Relaxed structures from a DFT study of Ta on Al's site at the top of the slip by [001] on (110) in RuAl (Pm-3m)

They can include metastable forms and reference structures, such as a clean host or a free molecule. Learned potentials proposed many of the starting structures, and made any amorphous part.

A guest at one site (Al59Ru60Ta, net moment 3.2 μB), relaxed in r2SCAN with the slip held:
120
Lattice="0 8.4377 0 -8.9495 0 0 -1.4916 0 21.4073" pbc="T T T"
Al -7.457 0 1.015
Al -4.48 0 1.013
Al -1.488 0 1.012
Ru -8.949 2.109 1.038
Ru -5.967 2.11 1.038
Ru -2.982 2.109 1.04
Al -7.459 4.219 1.012
Al -4.477 4.219 1.014
Al -1.49 4.219 1.013
Ru -8.949 6.328 1.038
Ru -5.967 6.328 1.038
Ru -2.982 6.329 1.04
Ru -8.947 0 3.116
Ru -5.968 0 3.117
Ru -2.983 0 3.106
Ru -8.948 4.219 3.114
Ru -5.968 4.219 3.115
Ru -2.983 4.219 3.111
Al -7.457 2.11 3.158
Al -4.48 2.11 3.155
Al -1.487 2.11 3.156
Al -7.457 6.328 3.158
Al -4.48 6.328 3.155
Al -1.487 6.328 3.156
Al -7.457 0 5.221
Al -4.471 0 5.204
Al -1.496 0 5.202
Al -7.457 4.219 5.216
Al -4.481 4.219 5.211
Al -1.486 4.219 5.21
Ru -8.945 2.103 5.271
Ru -5.97 2.103 5.271
Ru -2.984 2.109 5.254
Ru -8.945 6.335 5.271
Ru -5.97 6.335 5.271
Ru -2.984 6.329 5.254
Ru -2.983 0 7.32
Ru -8.953 4.219 7.329
Ru -5.962 4.219 7.332
Ru -2.983 4.219 7.307
Ru -8.945 0 7.354
Ru -5.971 0 7.357
Al -7.458 2.132 7.389
Al -4.462 2.114 7.367
Al -1.505 2.113 7.365
Al -7.458 6.306 7.389
Al -4.462 6.324 7.367
Al -1.505 6.325 7.365
Al -4.438 0 9.304
Al -1.526 0 9.303
Al -7.46 4.219 9.3
Al -4.431 4.219 9.285
Al -1.533 4.219 9.283
Ta -7.457 0 9.446
Ru -9.001 2.142 9.59
Ru -5.919 2.141 9.594
Ru -2.981 2.107 9.62
Ru -9.001 6.296 9.59
Ru -5.919 6.297 9.594
Ru -2.981 6.33 9.62
Ru -4.492 0 11.737
Ru -1.478 0 11.737
Ru -7.456 4.219 11.749
Ru -4.449 4.219 11.735
Ru -1.515 4.219 11.731
Ru -7.458 0 11.947
Al -8.965 2.122 12.053
Al -5.951 2.123 12.056
Al -2.984 2.094 12.061
Al -8.965 6.315 12.053
Al -5.951 6.315 12.056
Al -2.984 6.344 12.061
Al -8.986 0 14.018
Al -5.929 0 14.019
Al -2.983 0 13.971
Ru -7.459 2.112 14.024
Ru -4.471 2.116 14.032
Ru -1.496 2.115 14.031
Al -8.951 4.219 13.963
Al -5.966 4.219 13.962
Al -2.98 4.219 13.981
Ru -7.459 6.326 14.024
Ru -4.471 6.322 14.032
Ru -1.496 6.323 14.031
Ru -7.458 0 16.102
Ru -4.465 0 16.107
Ru -1.501 0 16.108
Al -8.949 2.108 16.137
Al -5.967 2.107 16.137
Al -2.983 2.114 16.143
Ru -7.457 4.219 16.085
Ru -4.48 4.219 16.093
Ru -1.487 4.219 16.095
Al -8.949 6.33 16.137
Al -5.967 6.331 16.137
Al -2.983 6.324 16.143
Al -8.95 0 18.205
Al -5.966 0 18.205
Al -2.984 0 18.215
Ru -7.458 2.109 18.24
Ru -4.476 2.111 18.243
Ru -1.49 2.111 18.242
Al -8.946 4.219 18.201
Al -5.969 4.219 18.201
Al -2.985 4.219 18.2
Ru -7.458 6.328 18.24
Ru -4.476 6.327 18.243
Ru -1.49 6.327 18.242
Ru -7.459 0 20.319
Ru -4.476 0 20.322
Ru -1.49 0 20.321
Al -8.948 2.11 20.343
Al -5.967 2.11 20.344
Al -2.983 2.109 20.343
Ru -7.459 4.219 20.317
Ru -4.476 4.219 20.319
Ru -1.492 4.219 20.317
Al -8.948 6.328 20.343
Al -5.967 6.328 20.344
Al -2.983 6.328 20.343

A guest at one site (Al59Ru60Ta, net moment 4.4 μB), relaxed in r2SCAN with the slip held:
120
Lattice="0 8.4377 0 -8.9495 0 0 -1.4916 0 21.4073" pbc="T T T"
Al -7.459 0 1.017
Ru -8.95 2.109 1.025
Ru -5.965 2.109 1.026
Ru -2.983 2.109 1.013
Al -7.459 4.218 1.017
Al -4.475 4.22 1.014
Al -1.491 4.22 1.014
Ru -8.948 6.328 1.036
Ru -5.967 6.328 1.037
Ru -2.983 6.328 1.036
Al -4.475 8.437 1.014
Al -1.491 8.436 1.014
Ru -8.952 0.003 3.119
Ru -5.965 0.004 3.119
Al -7.459 2.109 3.131
Al -4.454 2.109 3.119
Al -1.512 2.109 3.12
Ru -8.952 4.215 3.119
Ru -5.965 4.215 3.119
Ru -2.983 4.224 3.112
Ru -2.983 8.433 3.112
Al -7.458 6.328 3.155
Al -4.478 6.328 3.157
Al -1.488 6.328 3.157
Ru -8.97 2.109 5.231
Ru -5.945 2.109 5.229
Al -7.458 4.229 5.215
Al -4.467 4.226 5.22
Al -1.5 4.226 5.219
Al -7.458 8.427 5.215
Al -4.467 8.43 5.22
Al -1.5 8.431 5.219
Ru -2.983 2.109 5.259
Ru -8.951 6.328 5.27
Ru -5.965 6.328 5.271
Ru -2.983 6.328 5.26
Ru -2.983 0.004 7.341
Ru -8.963 4.244 7.348
Ru -5.951 4.245 7.348
Ru -2.983 4.215 7.341
Ru -8.963 8.412 7.348
Ru -5.951 8.412 7.348
Ta -7.456 2.109 7.353
Al -4.461 2.109 7.386
Al -1.507 2.109 7.386
Al -7.459 6.328 7.388
Al -4.443 6.328 7.388
Al -1.525 6.328 7.386
Al -1.506 -0.001 9.32
Al -7.458 4.233 9.332
Al -4.458 4.221 9.321
Al -1.506 4.22 9.32
Al -7.458 8.424 9.332
Al -4.458 8.435 9.321
Ru -8.974 2.109 9.621
Ru -5.939 2.109 9.622
Ru -2.984 2.109 9.624
Ru -8.962 6.328 9.612
Ru -5.961 6.328 9.613
Ru -2.981 6.328 9.624
Ru -7.455 0 11.764
Ru -4.466 0 11.76
Ru -7.455 4.219 11.764
Ru -4.466 4.219 11.76
Ru -1.502 4.22 11.759
Ru -1.502 8.437 11.759
Al -8.952 2.109 12.069
Al -5.966 2.109 12.07
Al -2.983 2.109 12.066
Al -8.953 6.328 12.063
Al -5.962 6.328 12.063
Al -2.984 6.328 12.068
Al -5.965 -0.001 13.98
Al -2.982 0.001 13.986
Ru -7.459 2.109 14.032
Ru -4.475 2.109 14.033
Ru -1.492 2.109 14.033
Al -8.95 4.22 13.977
Al -5.965 4.219 13.98
Al -2.982 4.218 13.986
Ru -7.459 6.328 14.029
Ru -4.475 6.328 14.034
Ru -1.493 6.328 14.033
Al -8.95 8.436 13.977
Ru -7.458 0 16.095
Ru -1.489 0 16.097
Al -8.949 2.109 16.139
Al -5.967 2.109 16.138
Al -2.983 2.109 16.139
Ru -7.458 4.219 16.095
Ru -4.476 4.22 16.097
Ru -1.489 4.219 16.097
Al -8.949 6.328 16.139
Al -5.968 6.328 16.14
Al -2.983 6.328 16.143
Ru -4.476 8.437 16.097
Al -8.949 0 18.203
Al -5.968 0 18.203
Al -2.982 0 18.201
Ru -7.458 2.109 18.237
Ru -4.475 2.109 18.237
Ru -1.49 2.109 18.237
Al -8.949 4.219 18.203
Al -5.968 4.219 18.203
Al -2.982 4.219 18.201
Ru -7.459 6.328 18.242
Ru -4.476 6.328 18.243
Ru -1.491 6.328 18.242
Ru -7.459 -0.001 20.318
Ru -4.475 -0.001 20.317
Ru -1.492 0 20.317
Al -8.949 2.109 20.336
Al -5.969 2.109 20.331
Al -2.979 2.109 20.33
Ru -7.459 4.219 20.318
Ru -4.475 4.219 20.317
Ru -1.492 4.219 20.317
Al -8.949 6.328 20.343
Al -5.967 6.328 20.344
Al -2.982 6.328 20.344

A guest at one site (Al59Ru60Ta, net moment 4.9 μB), relaxed in r2SCAN with the slip held:
120
Lattice="0 8.4377 0 -8.9495 0 0 -1.4916 0 21.4073" pbc="T T T"
Al -7.459 0 0.999
Al -4.455 0 0.984
Al -1.512 0 0.985
Ru -8.951 2.106 1.033
Ru -5.964 2.106 1.033
Ru -2.983 2.113 1.026
Al -7.459 4.219 1.016
Al -4.478 4.219 1.015
Al -1.489 4.219 1.014
Ru -8.951 6.331 1.033
Ru -5.964 6.332 1.033
Ru -2.983 6.325 1.026
Ru -8.973 0 3.087
Ru -5.942 0 3.086
Ru -2.985 0 3.118
Al -7.458 2.125 3.14
Al -4.461 2.117 3.145
Al -1.504 2.116 3.144
Ru -8.955 4.219 3.126
Ru -5.962 4.219 3.124
Ru -2.982 4.219 3.113
Al -7.458 6.313 3.14
Al -4.461 6.321 3.145
Al -1.504 6.322 3.144
Ta -7.457 0 5.217
Al -4.47 0 5.23
Al -1.497 0 5.229
Al -7.458 4.219 5.224
Al -4.439 4.219 5.228
Al -1.528 4.219 5.229
Ru -8.972 2.134 5.265
Ru -5.943 2.134 5.265
Ru -2.983 2.098 5.271
Ru -8.972 6.304 5.265
Ru -5.943 6.304 5.265
Ru -2.983 6.34 5.271
Ru -8.949 4.219 7.338
Ru -5.965 4.219 7.337
Ru -8.967 0 7.378
Ru -5.949 0 7.379
Ru -2.981 0 7.351
Al -7.459 2.117 7.397
Al -4.468 2.114 7.401
Al -1.5 2.115 7.401
Ru -2.983 4.219 7.352
Al -7.459 6.321 7.397
Al -4.468 6.324 7.401
Al -1.5 6.323 7.401
Al -7.458 0 9.333
Al -4.45 0 9.339
Al -1.515 0 9.341
Al -7.455 4.219 9.307
Al -4.485 4.219 9.311
Al -1.482 4.219 9.311
Ru -8.949 2.107 9.62
Ru -5.967 2.105 9.62
Ru -2.984 2.121 9.624
Ru -8.949 6.331 9.62
Ru -5.967 6.333 9.62
Ru -2.984 6.317 9.624
Ru -7.46 4.219 11.749
Ru -7.453 0 11.766
Ru -4.48 0 11.77
Ru -1.486 0 11.769
Ru -4.469 4.219 11.752
Ru -1.498 4.219 11.753
Al -8.949 2.111 12.062
Al -5.967 2.113 12.062
Al -2.983 2.107 12.065
Al -8.949 6.326 12.062
Al -5.967 6.324 12.062
Al -2.983 6.331 12.065
Al -8.947 0 13.981
Al -5.967 0 13.982
Al -2.982 0 13.98
Ru -7.459 2.111 14.028
Ru -4.476 2.11 14.028
Ru -1.491 2.111 14.029
Al -8.95 4.219 13.973
Al -5.964 4.219 13.975
Al -2.983 4.219 13.978
Ru -7.459 6.326 14.028
Ru -4.476 6.328 14.028
Ru -1.491 6.327 14.029
Ru -7.458 0 16.093
Ru -4.475 0 16.092
Ru -1.49 0 16.093
Al -8.949 2.108 16.136
Al -5.967 2.11 16.136
Al -2.983 2.11 16.135
Ru -7.459 4.219 16.091
Ru -4.475 4.219 16.094
Ru -1.49 4.219 16.093
Al -8.949 6.329 16.136
Al -5.967 6.328 16.136
Al -2.983 6.328 16.135
Al -8.949 0 18.197
Al -5.97 0 18.191
Al -2.979 0 18.191
Ru -7.458 2.11 18.237
Ru -4.474 2.11 18.238
Ru -1.491 2.11 18.237
Al -8.949 4.219 18.198
Al -5.968 4.219 18.199
Al -2.982 4.219 18.2
Ru -7.458 6.328 18.237
Ru -4.474 6.328 18.238
Ru -1.491 6.328 18.237
Ru -7.457 0 20.308
Ru -4.475 0 20.296
Ru -1.493 0 20.308
Al -8.949 2.108 20.341
Al -5.968 2.111 20.337
Al -2.981 2.112 20.338
Ru -7.46 4.219 20.314
Ru -4.476 4.219 20.314
Ru -1.489 4.219 20.314
Al -8.949 6.329 20.341
Al -5.968 6.327 20.337
Al -2.981 6.326 20.338

A guest at one site (Al59Ru60Ta, net moment 4.8 μB), relaxed in r2SCAN with the slip held:
120
Lattice="0 8.4377 0 -8.9495 0 0 -1.4916 0 21.4073" pbc="T T T"
Ru -8.977 2.109 1
Ru -5.938 2.109 0.999
Ru -2.983 2.109 1.03
Al -7.458 4.225 1.009
Al -4.465 4.227 1.005
Al -1.502 4.227 1.005
Ru -8.949 6.328 1.043
Ru -5.967 6.328 1.042
Ru -2.983 6.328 1.031
Al -7.458 8.432 1.009
Al -4.465 8.429 1.005
Al -1.502 8.43 1.005
Ru -2.983 0.01 3.122
Ta -7.458 2.109 3.149
Ru -8.974 4.247 3.125
Ru -5.942 4.247 3.125
Ru -2.983 4.209 3.122
Ru -8.974 8.41 3.125
Ru -5.942 8.41 3.125
Al -4.469 2.109 3.159
Al -1.497 2.109 3.159
Al -7.458 6.328 3.162
Al -4.438 6.328 3.16
Al -1.528 6.328 3.16
Al -7.458 4.233 5.241
Al -4.462 4.225 5.242
Al -1.504 4.225 5.241
Al -7.458 8.424 5.241
Al -4.462 8.432 5.242
Al -1.504 8.431 5.241
Ru -8.971 2.109 5.3
Ru -5.945 2.109 5.3
Ru -2.982 2.109 5.276
Ru -8.953 6.328 5.268
Ru -5.962 6.328 5.269
Ru -2.984 6.328 5.28
Ru -8.951 0.005 7.343
Ru -5.964 0.005 7.344
Ru -8.951 4.214 7.343
Ru -5.964 4.214 7.344
Al -7.459 2.109 7.404
Al -4.458 2.109 7.42
Al -1.509 2.109 7.42
Ru -2.982 4.223 7.354
Al -7.458 6.328 7.389
Al -4.48 6.328 7.392
Al -1.488 6.328 7.392
Ru -2.982 8.434 7.354
Al -7.458 0.001 9.308
Al -7.458 4.218 9.308
Al -4.478 4.221 9.315
Al -1.488 4.222 9.315
Al -4.478 8.436 9.315
Al -1.488 8.435 9.315
Ru -8.95 2.109 9.622
Ru -5.969 2.109 9.624
Ru -2.983 2.109 9.629
Ru -8.942 6.328 9.62
Ru -5.972 6.328 9.62
Ru -2.984 6.328 9.621
Ru -7.458 0 11.75
Ru -7.458 4.219 11.75
Ru -4.475 0 11.754
Ru -1.49 0 11.754
Ru -4.475 4.219 11.754
Ru -1.49 4.218 11.754
Al -8.949 2.109 12.059
Al -5.967 2.109 12.059
Al -2.983 2.109 12.064
Al -8.95 6.328 12.059
Al -5.967 6.328 12.06
Al -2.983 6.328 12.061
Al -8.948 0 13.973
Al -5.967 0 13.972
Al -2.982 0 13.973
Ru -7.459 2.109 14.023
Ru -4.476 2.109 14.024
Ru -1.491 2.109 14.024
Al -8.948 4.219 13.973
Al -5.967 4.219 13.972
Al -2.982 4.219 13.973
Ru -7.459 6.328 14.026
Ru -4.476 6.328 14.026
Ru -1.492 6.328 14.026
Ru -4.475 -0.001 16.089
Ru -1.491 0 16.09
Al -8.949 2.109 16.129
Al -5.971 2.109 16.125
Al -2.98 2.109 16.124
Ru -7.458 4.22 16.089
Ru -4.475 4.22 16.089
Ru -1.491 4.219 16.09
Al -8.95 6.328 16.133
Al -5.967 6.328 16.135
Al -2.982 6.328 16.135
Ru -7.458 8.437 16.089
Al -8.949 0.002 18.198
Ru -7.457 2.109 18.226
Ru -4.474 2.109 18.215
Ru -1.492 2.109 18.227
Al -8.949 4.217 18.198
Al -5.968 4.22 18.196
Al -2.982 4.221 18.196
Ru -7.46 6.328 18.236
Ru -4.475 6.328 18.237
Ru -1.49 6.328 18.237
Al -5.968 8.436 18.196
Al -2.982 8.436 18.196
Ru -7.458 0.003 20.314
Ru -1.491 0.002 20.313
Al -8.949 2.109 20.324
Al -5.948 2.109 20.306
Al -3.001 2.109 20.307
Ru -7.458 4.216 20.314
Ru -4.475 4.223 20.307
Ru -1.491 4.217 20.313
Al -8.949 6.328 20.342
Al -5.97 6.328 20.342
Al -2.98 6.328 20.343
Ru -4.475 8.433 20.307

A guest at one site (Al59Ru60Ta, net moment 4.7 μB), relaxed in r2SCAN with the slip held:
120
Lattice="0 8.4377 0 -8.9495 0 0 -1.4916 0 21.4073" pbc="T T T"
Ta -7.458 0 1.029
Al -4.469 0 1.017
Al -1.498 0 1.016
Ru -8.974 2.137 1.039
Ru -5.941 2.137 1.038
Ru -2.983 2.099 1.04
Al -7.458 4.219 1.017
Al -4.44 4.219 1.019
Al -1.527 4.219 1.017
Ru -8.974 6.301 1.039
Ru -5.941 6.301 1.038
Ru -2.983 6.338 1.04
Ru -2.982 0 3.127
Ru -8.949 4.219 3.12
Ru -5.967 4.219 3.121
Ru -2.982 4.219 3.131
Ru -8.978 0 3.164
Ru -5.939 0 3.164
Al -7.458 2.116 3.168
Al -4.464 2.118 3.172
Al -1.503 2.118 3.172
Al -7.458 6.321 3.168
Al -4.464 6.32 3.172
Al -1.503 6.319 3.172
Al -7.458 0 5.247
Al -7.457 4.219 5.232
Al -4.477 4.219 5.228
Al -1.489 4.219 5.228
Al -4.453 0 5.263
Al -1.512 0 5.264
Ru -8.95 2.107 5.274
Ru -5.967 2.106 5.274
Ru -2.984 2.114 5.281
Ru -8.95 6.331 5.274
Ru -5.967 6.332 5.274
Ru -2.984 6.324 5.281
Ru -8.95 4.219 7.341
Ru -5.965 4.219 7.341
Ru -2.982 4.219 7.342
Ru -8.949 0 7.351
Ru -5.966 0 7.35
Ru -2.983 0 7.362
Al -7.458 2.11 7.39
Al -4.476 2.11 7.394
Al -1.492 2.109 7.394
Al -7.458 6.328 7.39
Al -4.476 6.328 7.394
Al -1.492 6.328 7.394
Al -7.458 0 9.312
Al -4.479 0 9.318
Al -1.487 0 9.317
Al -7.458 4.219 9.306
Al -4.475 4.219 9.307
Al -1.491 4.219 9.308
Ru -8.949 2.11 9.616
Ru -5.967 2.111 9.617
Ru -2.984 2.111 9.618
Ru -8.949 6.327 9.616
Ru -5.967 6.327 9.617
Ru -2.984 6.327 9.618
Ru -7.457 0 11.75
Ru -7.458 4.219 11.746
Ru -4.474 4.219 11.747
Ru -1.493 4.219 11.748
Ru -4.477 0 11.752
Ru -1.488 0 11.753
Al -8.95 2.11 12.056
Al -5.967 2.111 12.056
Al -2.984 2.109 12.056
Al -8.95 6.327 12.056
Al -5.967 6.327 12.056
Al -2.984 6.329 12.056
Al -8.948 0 13.969
Al -5.97 0 13.965
Al -2.979 0 13.963
Ru -7.459 2.111 14.021
Ru -4.475 2.11 14.022
Ru -1.492 2.11 14.021
Al -8.95 4.219 13.968
Al -5.966 4.219 13.97
Al -2.982 4.219 13.971
Ru -7.459 6.327 14.021
Ru -4.475 6.328 14.022
Ru -1.492 6.328 14.021
Ru -7.458 0 16.081
Ru -4.474 0 16.071
Ru -1.492 0 16.081
Al -8.95 2.108 16.132
Al -5.968 2.111 16.129
Al -2.981 2.111 16.129
Ru -7.459 4.219 16.086
Ru -4.475 4.219 16.087
Ru -1.49 4.219 16.087
Al -8.95 6.33 16.132
Al -5.968 6.327 16.129
Al -2.981 6.326 16.129
Al -8.95 0 18.184
Al -5.952 0 18.168
Al -2.997 0 18.17
Ru -7.458 2.108 18.234
Ru -4.475 2.112 18.227
Ru -1.492 2.108 18.235
Al -8.949 4.219 18.198
Al -5.969 4.219 18.198
Al -2.981 4.219 18.198
Ru -7.458 6.33 18.234
Ru -4.475 6.326 18.227
Ru -1.492 6.329 18.235
Ru -7.435 0 20.286
Ru -4.476 0 20.311
Ru -1.514 0 20.288
Al -8.949 2.121 20.331
Al -5.955 2.116 20.33
Al -2.994 2.116 20.33
Ru -7.455 4.219 20.321
Ru -4.476 4.219 20.309
Ru -1.496 4.219 20.321
Al -8.949 6.316 20.331
Al -5.955 6.321 20.33
Al -2.994 6.322 20.33
